Relaxed structures from a DFT study of these cases:
- (2,4-dimethylpentadienyl)(ethylcyclopentadienyl)ruthenium adsorbed on a full inhibitor layer of butanal (bound by butanal → C4H7O* + ½ H2; 3.8 per nm²) on bare Ru(0001)
- the reaction Ru(EtCp)(dmpd) → C14H19Ru* + H* (by C-H scission; Ru(EtCp)(dmpd) = (2,4-dimethylpentadienyl)(ethylcyclopentadienyl)ruthenium) at a full inhibitor layer of butanal (bound by butanal → C4H7O* + ½ H2; 3.8 per nm²) on bare Ru(0001)
- the reaction [C4H7O]* + Ru(EtCp)(dmpd) → dmpd* + [C4H7O]Ru(EtCp)* (Ru(EtCp)(dmpd) = (2,4-dimethylpentadienyl)(ethylcyclopentadienyl)ruthenium) at a full inhibitor layer of butanal (bound by butanal → C4H7O* + ½ H2; 3.8 per nm²) on bare Ru(0001)
- (2,4-dimethylpentadienyl)(ethylcyclopentadienyl)ruthenium adsorbed on a full inhibitor layer of butanal (bound by butanal → C4H7O* + ½ H2; 3.8 per nm²), less one molecule per cell, on bare Ru(0001)
- the reaction Ru(EtCp)(dmpd) → C14H19Ru* + H* (by C-H scission; Ru(EtCp)(dmpd) = (2,4-dimethylpentadienyl)(ethylcyclopentadienyl)ruthenium) at a full inhibitor layer of butanal (bound by butanal → C4H7O* + ½ H2; 3.8 per nm²), less one molecule per cell, on bare Ru(0001)

They can include metastable forms and reference structures, such as a clean host or a free molecule. Learned potentials proposed many of the starting structures, and made any amorphous part.

A slab (C38H62O6Ru101), relaxed in r2SCAN+rVV10 with the first 50 atoms held:
207
Lattice="13.485 0 0 -6.7425 11.6784 0 0 0 30" pbc="T T F"
Ru 0 1.557 6
Ru 2.697 1.557 6
Ru 5.394 1.557 6
Ru 8.091 1.557 6
Ru 10.788 1.557 6
Ru -1.349 3.893 6
Ru 1.348 3.893 6
Ru 4.045 3.893 6
Ru 6.742 3.893 6
Ru 9.439 3.893 6
Ru -2.697 6.229 6
Ru 0 6.229 6
Ru 2.697 6.229 6
Ru 5.394 6.229 6
Ru 8.091 6.229 6
Ru -4.046 8.564 6
Ru -1.349 8.564 6
Ru 1.348 8.564 6
Ru 4.045 8.564 6
Ru 6.742 8.564 6
Ru -5.394 10.9 6
Ru -2.697 10.9 6
Ru 0 10.9 6
Ru 2.697 10.9 6
Ru 5.394 10.9 6
Ru 1.348 0.779 8.126
Ru 4.045 0.779 8.126
Ru 6.742 0.779 8.126
Ru 9.439 0.779 8.126
Ru 12.136 0.779 8.126
Ru 0 3.114 8.126
Ru 2.697 3.114 8.126
Ru 5.394 3.114 8.126
Ru 8.091 3.114 8.126
Ru 10.788 3.114 8.126
Ru -1.349 5.45 8.126
Ru 1.348 5.45 8.126
Ru 4.045 5.45 8.126
Ru 6.742 5.45 8.126
Ru 9.439 5.45 8.126
Ru -2.697 7.786 8.126
Ru 0 7.786 8.126
Ru 2.697 7.786 8.126
Ru 5.394 7.786 8.126
Ru 8.091 7.786 8.126
Ru -4.046 10.121 8.126
Ru -1.349 10.121 8.126
Ru 1.348 10.121 8.126
Ru 4.045 10.121 8.126
Ru 6.742 10.121 8.126
Ru 2.683 1.552 10.248
Ru 5.394 1.554 10.246
Ru 1.337 3.879 10.241
Ru 4.043 3.886 10.232
Ru 9.442 3.892 10.248
Ru -0.001 6.227 10.221
Ru 2.695 6.23 10.242
Ru 8.082 6.222 10.221
Ru -1.355 8.566 10.232
Ru 1.355 8.555 10.239
Ru 4.053 8.56 10.22
Ru -2.695 10.894 10.233
Ru 2.704 10.896 10.216
Ru 5.399 10.897 10.247
Ru -0.009 1.555 10.272
Ru 8.087 1.564 10.253
Ru 10.802 1.55 10.255
Ru -1.347 3.876 10.271
Ru 6.73 3.892 10.29
Ru -2.703 6.231 10.275
Ru 5.396 6.229 10.254
Ru -4.052 8.561 10.278
Ru 6.745 8.554 10.265
Ru -5.399 10.884 10.267
Ru -0.017 10.92 10.257
Ru 1.352 10.134 12.244
Ru 12.133 0.731 12.31
Ru 1.365 0.789 12.293
Ru 6.765 0.793 12.307
Ru 2.743 3.125 12.268
Ru 5.306 3.115 12.31
Ru 8.132 3.135 12.279
Ru 10.72 3.124 12.321
Ru -1.296 5.451 12.283
Ru 1.293 5.453 12.256
Ru 4.044 5.455 12.261
Ru 9.413 5.535 12.299
Ru 0.002 7.794 12.261
Ru 5.361 7.786 12.297
Ru -4.043 10.118 12.3
Ru -1.34 10.13 12.287
Ru 4.001 10.099 12.26
Ru 9.367 0.746 12.37
Ru 3.974 0.754 12.379
Ru -0.079 3.061 12.444
Ru 6.684 5.416 12.416
Ru 2.679 7.729 12.356
Ru 8.087 7.726 12.364
Ru -2.648 7.782 12.388
Ru 6.694 10.169 12.41
H 8.062 9.317 13.294
O 9.434 2.948 14.088
O 3.903 3.018 14.059
O 0.259 5.429 14.059
O 8.67 6.53 14.085
H 7.335 1.475 14.238
C -1.329 8.543 14.221
C 3.666 8.512 14.233
O 3.495 9.826 14.185
C 8.25 0.827 14.341
H 2.037 1.324 14.334
H -0.336 7.985 14.264
O -1.264 9.855 14.294
H 12.301 0.119 14.396
C 3.013 0.796 14.419
C 9.442 1.618 14.356
C 4.091 1.713 14.376
C 0.405 4.117 14.357
C 7.85 5.496 14.36
H 4.72 8.173 14.405
C 6.364 11.025 14.41
C -0.704 3.277 14.601
H -1.671 3.782 14.579
H 2.796 5.432 14.642
C 2.633 7.602 14.57
C -2.455 7.791 14.637
H -6.19 11.557 14.61
H 8.38 4.592 14.67
C 6.489 5.586 14.684
H 1.364 3.855 14.814
H -3.657 10.351 14.824
H 4.995 1.515 14.95
H 6.103 6.583 14.887
H 1.707 8.067 14.903
H 10.271 1.278 14.981
H -1.515 5.903 15.04
H -3.293 8.406 14.96
H 6.352 3.51 15.119
H 0.553 10.748 15.141
C 3.009 6.312 15.265
H 7.915 9.081 15.29
H 4.875 4.373 15.43
H 4.089 6.311 15.426
C -3.741 11.295 15.374
C 1.339 11.455 15.417
C 5.954 4.45 15.523
C -2.232 6.575 15.503
C 6.044 10.084 15.55
H 2.261 10.886 15.52
H -3.168 6.029 15.618
H 12.205 1.554 15.809
H 0.431 1.91 15.818
C -0.561 2.374 15.803
C 7 9.077 15.873
H -4.72 11.266 15.865
H -1.667 11.314 16.032
H 4.418 11.261 16.259
C 4.903 10.297 16.406
H 1.22 6.101 16.461
C -2.668 11.322 16.455
C 2.301 6.15 16.606
H 4.17 9.517 16.576
C 7.736 0.455 16.746
H 6.844 1.082 16.66
H 8.339 6.559 16.807
H -0.702 7.471 16.762
C -1.681 6.997 16.87
C -0.765 3.253 17.043
H -0.077 4.101 17.026
C 6.334 4.564 16.999
C 6.979 8.21 17.005
H 3.964 0.522 17.098
H 8.557 1.098 17.077
H -1.782 3.657 17.052
H 7.416 4.514 17.138
H 2.624 5.237 17.111
H -4.366 8.11 17.113
H -2.757 10.428 17.078
H 2.516 6.996 17.266
H 5.984 5.506 17.426
C 8.252 7.498 17.36
H -2.335 7.715 17.368
H 4.828 8.014 17.382
H -1.566 6.134 17.53
H 0.807 11.391 17.526
H 5.885 3.746 17.568
Ru 6.539 10.158 17.744
H 1.155 1.187 17.811
C 5.81 8.142 17.824
H -0.604 2.711 17.973
C 0.763 0.409 18.449
H 8.28 7.261 18.425
H 12.097 0.976 18.691
H 5.93 7.612 18.766
H -4.199 10.785 18.802
C 12.91 0.309 18.929
H 3.485 10.144 18.898
C -5.246 10.985 18.968
H 10.117 0.048 19.669
C 7.35 10.208 19.764
C 6.05 10.828 19.755
C 3.523 10.661 19.858
H 7.602 9.307 20.304
H 2.691 10.319 20.476
C 4.856 10.397 20.548
H 4.953 9.329 20.765
H 4.874 10.909 21.519

A slab (C34H55O5Ru101), relaxed in r2SCAN+rVV10 with the first 50 atoms held:
195
Lattice="13.485 0 0 -6.7425 11.6784 0 0 0 30" pbc="T T F"
Ru 0 1.557 6
Ru 2.697 1.557 6
Ru 5.394 1.557 6
Ru 8.091 1.557 6
Ru 10.788 1.557 6
Ru -1.349 3.893 6
Ru 1.348 3.893 6
Ru 4.045 3.893 6
Ru 6.742 3.893 6
Ru 9.439 3.893 6
Ru -2.697 6.229 6
Ru 0 6.229 6
Ru 2.697 6.229 6
Ru 5.394 6.229 6
Ru 8.091 6.229 6
Ru -4.046 8.564 6
Ru -1.349 8.564 6
Ru 1.348 8.564 6
Ru 4.045 8.564 6
Ru 6.742 8.564 6
Ru -5.394 10.9 6
Ru -2.697 10.9 6
Ru 0 10.9 6
Ru 2.697 10.9 6
Ru 5.394 10.9 6
Ru 1.348 0.779 8.126
Ru 4.045 0.779 8.126
Ru 6.742 0.779 8.126
Ru 9.439 0.779 8.126
Ru 12.136 0.779 8.126
Ru 0 3.114 8.126
Ru 2.697 3.114 8.126
Ru 5.394 3.114 8.126
Ru 8.091 3.114 8.126
Ru 10.788 3.114 8.126
Ru -1.349 5.45 8.126
Ru 1.348 5.45 8.126
Ru 4.045 5.45 8.126
Ru 6.742 5.45 8.126
Ru 9.439 5.45 8.126
Ru -2.697 7.786 8.126
Ru 0 7.786 8.126
Ru 2.697 7.786 8.126
Ru 5.394 7.786 8.126
Ru 8.091 7.786 8.126
Ru -4.046 10.121 8.126
Ru -1.349 10.121 8.126
Ru 1.348 10.121 8.126
Ru 4.045 10.121 8.126
Ru 6.742 10.121 8.126
Ru 10.799 1.548 10.231
Ru 5.394 1.563 10.248
Ru 8.095 1.562 10.246
Ru 1.348 3.895 10.236
Ru 9.442 3.88 10.245
Ru 2.693 6.231 10.247
Ru -1.353 8.563 10.229
Ru 6.743 8.561 10.235
Ru -5.398 10.898 10.25
Ru -0.005 10.899 10.243
Ru 2.703 10.891 10.246
Ru 5.382 10.892 10.247
Ru -0.005 1.561 10.252
Ru 2.701 1.555 10.257
Ru -1.351 3.888 10.256
Ru 4.05 3.875 10.268
Ru 6.727 3.888 10.279
Ru -2.704 6.242 10.254
Ru 0.004 6.218 10.254
Ru 5.389 6.238 10.258
Ru 8.082 6.229 10.259
Ru -4.046 8.56 10.266
Ru 1.36 8.551 10.253
Ru 4.048 8.554 10.254
Ru -2.7 10.901 10.261
Ru 1.343 0.757 12.269
Ru 6.762 0.768 12.27
Ru 12.128 0.759 12.276
Ru 2.67 3.105 12.291
Ru 10.729 3.109 12.308
Ru 8.146 3.155 12.309
Ru -1.379 5.438 12.272
Ru 1.334 5.446 12.332
Ru 4.05 5.447 12.292
Ru 6.732 5.43 12.294
Ru 9.421 5.474 12.274
Ru 0.027 7.76 12.308
Ru 2.688 7.79 12.29
Ru 8.087 7.768 12.321
Ru -4.047 10.124 12.282
Ru -1.31 10.101 12.3
Ru 1.386 10.097 12.274
Ru 4.025 10.106 12.288
Ru 6.739 10.128 12.32
Ru 9.4 0.725 12.39
Ru 4.007 0.751 12.409
Ru -0.03 3.078 12.354
Ru 5.391 3.077 12.364
Ru -2.693 7.765 12.39
Ru 5.386 7.764 12.384
O 9.606 2.987 14.101
C -1.257 8.398 14.136
H -0.26 7.787 14.197
C 6.674 8.472 14.211
O 5.397 2.542 14.343
C 1.064 3.771 14.267
O 1.065 5.087 14.343
H 7.703 7.946 14.259
O -1.136 9.701 14.313
C 8.549 0.843 14.43
C 5.004 1.26 14.383
H 7.626 1.442 14.449
C 9.703 1.665 14.376
H 2.078 3.286 14.356
H 3.877 5.458 14.389
O 6.692 9.779 14.352
C -0.07 2.943 14.534
H -1.65 5.628 14.522
H 5.77 0.509 14.63
C 3.648 0.898 14.601
H 0.981 1.071 14.573
H 9.285 5.502 14.64
H 6.499 5.693 14.561
C -2.409 7.662 14.565
C 5.559 7.652 14.572
H 12.74 0.906 14.745
H 3.031 1.763 14.836
H 10.607 1.362 14.908
H -0.94 3.475 14.919
H -3.019 10.457 14.886
H 4.741 8.219 15.02
H 1.086 10.564 14.959
C 0.103 1.538 15.055
H -3.152 8.282 15.066
C -2.243 6.298 15.183
C 5.768 6.278 15.162
H -4.589 11.174 15.221
C 4.482 5.493 15.325
C -3.51 11.322 15.333
C 1.778 11.324 15.343
H 2.767 10.852 15.375
C 9.916 5.655 15.533
H 4.665 4.46 15.618
H 2.172 7.569 15.797
H 10.038 4.677 15.996
H 3.814 5.975 16.043
H -1.62 6.396 16.084
H 6.247 6.37 16.149
H 0.697 8.575 16.082
H 9.347 6.302 16.208
C 1.508 8.02 16.533
C 0.263 1.444 16.571
H 2.012 4.715 16.554
C 8.072 0.079 16.74
H 7.111 0.598 16.69
C -3.139 11.373 16.818
H 0.384 0.403 16.878
H 1.131 2.014 16.909
H -2.054 11.393 16.94
H -0.631 4.606 16.961
H -0.869 8.654 17
H -0.614 1.854 17.078
H 8.796 0.771 17.179
H 3.19 0.584 17.301
H 4.083 7.712 17.297
H -3.519 10.494 17.344
H 1.217 10.901 17.404
C 1.523 4.83 17.508
H 4.018 9.452 17.536
C 0.113 4.812 17.713
C 2.122 8.474 17.739
C -0.866 8.132 17.949
C 3.619 8.496 17.895
Ru 0.83 6.81 18.201
H -1.85 7.762 18.232
C 2.158 5.083 18.755
H 3.224 5.167 18.908
H 3.928 8.367 18.934
C 1.334 8.822 18.88
C -0.063 8.582 19.043
C -0.115 5.067 19.107
H -1.078 5.104 19.597
C 1.15 5.231 19.757
H 1.885 9.077 19.782
C -0.637 8.673 20.431
H -1.424 7.93 20.567
H -1.09 9.658 20.585
H 2.581 7.209 21.107
C 1.356 5.432 21.226
H 3.51 5.717 21.242
H 0.121 8.523 21.202
H 0.47 5.924 21.638
C 2.606 6.226 21.581
H 1.405 4.447 21.707
H 2.689 6.362 22.66

A slab (C34H55O5Ru101), relaxed in r2SCAN+rVV10 with the first 50 atoms held:
195
Lattice="13.485 0 0 -6.7425 11.6784 0 0 0 30" pbc="T T F"
Ru 0 1.557 6
Ru 2.697 1.557 6
Ru 5.394 1.557 6
Ru 8.091 1.557 6
Ru 10.788 1.557 6
Ru -1.349 3.893 6
Ru 1.348 3.893 6
Ru 4.045 3.893 6
Ru 6.742 3.893 6
Ru 9.439 3.893 6
Ru -2.697 6.229 6
Ru 0 6.229 6
Ru 2.697 6.229 6
Ru 5.394 6.229 6
Ru 8.091 6.229 6
Ru -4.046 8.564 6
Ru -1.349 8.564 6
Ru 1.348 8.564 6
Ru 4.045 8.564 6
Ru 6.742 8.564 6
Ru -5.394 10.9 6
Ru -2.697 10.9 6
Ru 0 10.9 6
Ru 2.697 10.9 6
Ru 5.394 10.9 6
Ru 1.348 0.779 8.126
Ru 4.045 0.779 8.126
Ru 6.742 0.779 8.126
Ru 9.439 0.779 8.126
Ru 12.136 0.779 8.126
Ru 0 3.114 8.126
Ru 2.697 3.114 8.126
Ru 5.394 3.114 8.126
Ru 8.091 3.114 8.126
Ru 10.788 3.114 8.126
Ru -1.349 5.45 8.126
Ru 1.348 5.45 8.126
Ru 4.045 5.45 8.126
Ru 6.742 5.45 8.126
Ru 9.439 5.45 8.126
Ru -2.697 7.786 8.126
Ru 0 7.786 8.126
Ru 2.697 7.786 8.126
Ru 5.394 7.786 8.126
Ru 8.091 7.786 8.126
Ru -4.046 10.121 8.126
Ru -1.349 10.121 8.126
Ru 1.348 10.121 8.126
Ru 4.045 10.121 8.126
Ru 6.742 10.121 8.126
Ru 10.799 1.548 10.236
Ru 2.689 1.564 10.236
Ru 5.404 1.555 10.244
Ru 8.089 1.565 10.245
Ru 1.348 3.888 10.248
Ru 0.004 6.217 10.247
Ru 2.692 6.231 10.247
Ru -1.352 8.563 10.235
Ru 4.046 8.556 10.25
Ru 6.743 8.562 10.236
Ru -2.688 10.881 10.233
Ru -0.014 10.908 10.248
Ru 2.704 10.888 10.238
Ru -0.005 1.548 10.255
Ru -1.354 3.882 10.27
Ru 4.042 3.883 10.25
Ru 6.725 3.887 10.273
Ru 9.432 3.88 10.253
Ru -2.694 6.235 10.28
Ru 5.394 6.237 10.256
Ru 8.079 6.23 10.259
Ru 1.355 8.55 10.258
Ru -4.043 8.552 10.274
Ru -5.4 10.899 10.251
Ru 5.38 10.897 10.25
Ru 4 0.741 12.334
Ru 12.132 0.749 12.289
Ru 1.367 0.779 12.291
Ru 6.773 0.793 12.308
Ru 2.762 3.129 12.294
Ru 5.333 3.13 12.334
Ru 10.721 3.117 12.314
Ru 8.126 3.158 12.311
Ru -1.296 5.437 12.305
Ru 6.738 5.431 12.287
Ru 1.303 5.458 12.324
Ru 4.038 5.475 12.281
Ru 9.415 5.473 12.284
Ru 0.016 7.774 12.301
Ru 2.68 7.794 12.294
Ru 8.075 7.767 12.316
Ru -4.046 10.111 12.279
Ru -1.316 10.108 12.317
Ru 1.375 10.1 12.272
Ru 4.019 10.11 12.286
Ru 6.727 10.13 12.309
Ru 9.409 0.726 12.373
Ru -0.071 3.054 12.386
Ru -2.701 7.761 12.407
Ru 5.382 7.764 12.386
O 3.901 2.864 14.125
O 9.3 2.945 14.116
O 0.198 5.224 14.137
C 2.883 0.647 14.242
H 1.896 1.189 14.227
H 7.286 1.276 14.218
C -1.395 8.392 14.212
C 6.616 8.529 14.231
C 8.276 0.721 14.251
H -0.445 7.764 14.303
H 7.635 8.005 14.292
O -1.23 9.706 14.316
O 6.633 9.84 14.342
C 3.994 1.539 14.367
C 9.379 1.625 14.374
C 0.332 3.903 14.402
H 4.041 5.269 14.407
H -4.327 10.214 14.444
C -0.779 3.039 14.523
H 9.149 5.478 14.51
H -1.754 3.528 14.588
C -2.607 7.746 14.615
C 5.493 7.723 14.587
H 12.301 0.922 14.748
H 6.489 5.812 14.748
H 1.058 10.331 14.714
H 1.298 3.604 14.817
H 4.838 1.235 14.989
H 10.201 1.33 15.026
H -1.847 5.773 14.964
H 4.663 8.307 14.987
H -3.347 8.451 14.989
C -3.867 11.043 15.033
H -2.836 10.738 15.216
C 1.5 11.218 15.19
H 0.371 1.434 15.335
C -0.674 1.742 15.287
C 5.707 6.395 15.269
C 4.445 5.572 15.394
C -2.586 6.454 15.39
C 9.546 5.783 15.498
H 2.527 10.942 15.456
H 2.063 7.638 15.799
H 4.611 4.638 15.931
H 3.646 6.135 15.88
H 8.799 6.457 15.929
H 9.586 4.872 16.096
H 0.644 8.71 16.096
H -5.723 11.235 16.148
H 6.374 0.037 16.156
H 6.106 6.578 16.28
C -4.655 11.132 16.338
H -2.223 6.688 16.401
C 0.681 11.574 16.428
C 1.431 8.121 16.543
C 12.253 1.83 16.707
H 11.24 2.243 16.715
H 1.964 4.838 16.654
H -0.725 4.896 16.749
H 2.429 0.307 16.931
H 7.791 0.825 16.873
H -4.508 10.226 16.93
H -0.901 8.904 17.041
H 12.22 0.841 17.169
H 0.727 10.79 17.182
H -0.61 2.478 17.328
H 3.988 7.641 17.306
C 1.367 4.97 17.543
H 4.043 9.39 17.465
C -0.059 5.029 17.585
C 2.088 8.548 17.738
C 3.586 8.481 17.872
C -0.911 8.384 17.991
Ru 0.7 6.958 18.209
H -1.911 8.076 18.292
C 1.867 5.145 18.864
H 3.899 8.377 18.912
C 1.34 8.936 18.891
C -0.427 5.248 18.955
H 2.91 5.162 19.142
C -0.066 8.779 19.074
H -1.436 5.334 19.332
C 0.759 5.316 19.75
H 1.919 9.155 19.785
C -0.616 8.907 20.469
H -1.452 8.22 20.611
H -0.997 9.919 20.633
C 0.804 5.476 21.237
H 0.138 8.701 21.231
H 2.215 7.115 21.284
H 2.955 5.535 21.539
H -0.073 6.049 21.551
H 0.699 4.487 21.7
C 2.073 6.14 21.755
H 2.026 6.28 22.836

A slab (C34H55O5Ru101), relaxed in r2SCAN+rVV10 with the first 50 atoms held:
195
Lattice="13.485 0 0 -6.7425 11.6784 0 0 0 30" pbc="T T F"
Ru 0 1.557 6
Ru 2.697 1.557 6
Ru 5.394 1.557 6
Ru 8.091 1.557 6
Ru 10.788 1.557 6
Ru -1.349 3.893 6
Ru 1.348 3.893 6
Ru 4.045 3.893 6
Ru 6.742 3.893 6
Ru 9.439 3.893 6
Ru -2.697 6.229 6
Ru 0 6.229 6
Ru 2.697 6.229 6
Ru 5.394 6.229 6
Ru 8.091 6.229 6
Ru -4.046 8.564 6
Ru -1.349 8.564 6
Ru 1.348 8.564 6
Ru 4.045 8.564 6
Ru 6.742 8.564 6
Ru -5.394 10.9 6
Ru -2.697 10.9 6
Ru 0 10.9 6
Ru 2.697 10.9 6
Ru 5.394 10.9 6
Ru 1.348 0.779 8.126
Ru 4.045 0.779 8.126
Ru 6.742 0.779 8.126
Ru 9.439 0.779 8.126
Ru 12.136 0.779 8.126
Ru 0 3.114 8.126
Ru 2.697 3.114 8.126
Ru 5.394 3.114 8.126
Ru 8.091 3.114 8.126
Ru 10.788 3.114 8.126
Ru -1.349 5.45 8.126
Ru 1.348 5.45 8.126
Ru 4.045 5.45 8.126
Ru 6.742 5.45 8.126
Ru 9.439 5.45 8.126
Ru -2.697 7.786 8.126
Ru 0 7.786 8.126
Ru 2.697 7.786 8.126
Ru 5.394 7.786 8.126
Ru 8.091 7.786 8.126
Ru -4.046 10.121 8.126
Ru -1.349 10.121 8.126
Ru 1.348 10.121 8.126
Ru 4.045 10.121 8.126
Ru 6.742 10.121 8.126
Ru -0.006 1.555 10.246
Ru 2.692 1.56 10.25
Ru 8.08 1.563 10.239
Ru 10.796 1.552 10.217
Ru 4.031 3.876 10.249
Ru 9.432 3.886 10.242
Ru -0.001 6.224 10.239
Ru 5.407 6.22 10.248
Ru 8.079 6.239 10.233
Ru 6.743 8.542 10.248
Ru -1.359 8.565 10.237
Ru 4.042 8.56 10.243
Ru -2.7 10.893 10.242
Ru 2.687 10.888 10.23
Ru 5.383 10.895 10.23
Ru 5.386 1.537 10.262
Ru -1.35 3.884 10.265
Ru 1.359 3.885 10.258
Ru 6.745 3.9 10.264
Ru -2.702 6.232 10.268
Ru 2.69 6.23 10.269
Ru -4.056 8.558 10.268
Ru 1.339 8.555 10.258
Ru -5.407 10.884 10.258
Ru -0.019 10.909 10.253
Ru 9.394 0.739 12.326
Ru 1.332 0.751 12.286
Ru 6.755 0.779 12.307
Ru 12.136 0.78 12.259
Ru 2.733 3.108 12.334
Ru 5.422 3.115 12.276
Ru 8.152 3.123 12.307
Ru 10.726 3.119 12.302
Ru -1.313 5.441 12.285
Ru 4.023 5.44 12.264
Ru 1.284 5.463 12.317
Ru 9.418 5.465 12.29
Ru -0.009 7.778 12.289
Ru 2.697 7.791 12.311
Ru 8.075 7.776 12.326
Ru -4.094 10.083 12.291
Ru -1.335 10.114 12.323
Ru 1.344 10.118 12.269
Ru 6.667 10.112 12.323
Ru 4.096 10.162 12.267
Ru 3.973 0.779 12.394
Ru -0.063 3.079 12.39
Ru 6.688 5.375 12.419
Ru -2.713 7.761 12.396
Ru 5.315 7.758 12.421
H 8.031 6.235 13.362
H 1.564 0.846 14.146
O 9.345 2.874 14.116
O 0.096 5.362 14.1
H 3.171 8.644 14.082
O 5.288 10.039 14.081
C 2.65 0.461 14.16
H 5.295 3.47 14.173
C 5.772 4.502 14.2
C -1.418 8.383 14.225
C 8.364 0.624 14.255
H 7.356 1.118 14.294
H -0.448 7.778 14.28
C 4.043 7.945 14.285
O -1.285 9.696 14.329
H -4.221 9.956 14.327
C 9.455 1.548 14.353
O 3.053 2.823 14.356
C 0.279 4.064 14.422
H 4.906 5.142 14.437
C 5.254 8.71 14.387
C 3.501 1.577 14.461
C -0.77 3.134 14.544
H 1.276 10.151 14.458
H -1.783 3.542 14.558
C -2.611 7.698 14.612
H -2.082 5.613 14.728
H 1.251 3.82 14.85
H 3.177 6.063 14.931
H 12.481 1.026 15.005
H 10.32 1.252 14.95
H -3.359 8.375 15.017
C -4.015 10.864 14.954
C 1.689 11.011 15.037
H 4.362 1.404 15.117
H 6.016 8.398 15.104
H 2.739 10.764 15.228
C -2.611 6.362 15.315
H -2.995 10.718 15.313
C -0.573 1.938 15.443
C 6.696 4.408 15.39
H 9.84 6.013 15.393
H 6.873 6.53 15.424
C 3.655 6.951 15.362
H 0.497 1.744 15.547
H 6.238 2.359 15.718
H -6.062 10.852 15.672
H 1.765 7.925 15.764
C 7.191 5.625 15.935
H 4.541 6.611 15.907
C 6.898 3.156 16.061
C -5.046 10.817 16.078
H -0.17 11.266 16.098
H 7.893 2.799 16.283
C 2.657 7.613 16.315
C 0.882 11.087 16.327
H -0.894 6.638 16.608
C -1.962 6.429 16.699
H -4.942 9.9 16.66
C -1.177 2.186 16.826
H 11.243 2.424 16.755
H 3.09 8.5 16.786
H -4.915 11.668 16.753
H 3.519 2.124 16.948
H 0.945 10.154 16.889
H 7.989 0.223 16.958
H 3.201 4.741 17.038
H 2.338 6.927 17.101
H -2.082 5.479 17.226
C 7.858 5.787 17.184
H -0.684 3.032 17.312
H -2.406 7.213 17.318
H 8.845 3.853 17.444
H 8.915 7.641 17.367
H 7.154 7.819 17.421
H 12.42 1.309 17.467
Ru 6.16 4.541 17.537
H 5.756 1.115 17.708
C 7.988 7.183 17.728
C 3.921 4.654 17.839
H -2.349 11.666 17.812
C 8.282 4.643 17.925
C 3.843 2.077 17.991
C 4.807 0.919 18.205
C 4.382 3.418 18.373
H 4.411 6.775 18.378
C 4.567 5.719 18.535
H 2.931 1.906 18.578
H 8.035 7.17 18.818
H 8.597 4.839 18.947
H 5.013 0.765 19.266
C 5.337 3.71 19.393
C 5.445 5.138 19.496
H 5.854 2.988 20.004
H 6.068 5.675 20.196
